Relaxed structures: CuAl2 with Bi on 2 of 16 Al sites

The cell and atoms relaxed within their starting symmetry. The learned potential PET-MAD chose the sites of any additives.

The crystal (Al14Bi2Cu8), relaxed in r2SCAN:
{"group": "C2/m", "cell": {"a": 13.156, "b": 8.741, "c": 8.559, "beta": 130.29}, "sites": [["Al", "4i", 0.1194, 0.5, 0.5272], ["Al", "4i", 0.1225, 0.5, 0.212], ["Al", "4i", 0.1276, 0, 0.6678], ["Al", "8j", 0.1097, 0.3452, 0.8578], ["Al", "8j", 0.1339, 0.1654, 0.3858], ["Bi", "4i", 0.1323, 0, 0.0071], ["Cu", "4g", 0, 0.2615, 0], ["Cu", "4h", 0, 0.2507, 0.5], ["Cu", "8j", 0.2496, 0.2448, 0.7517]]}
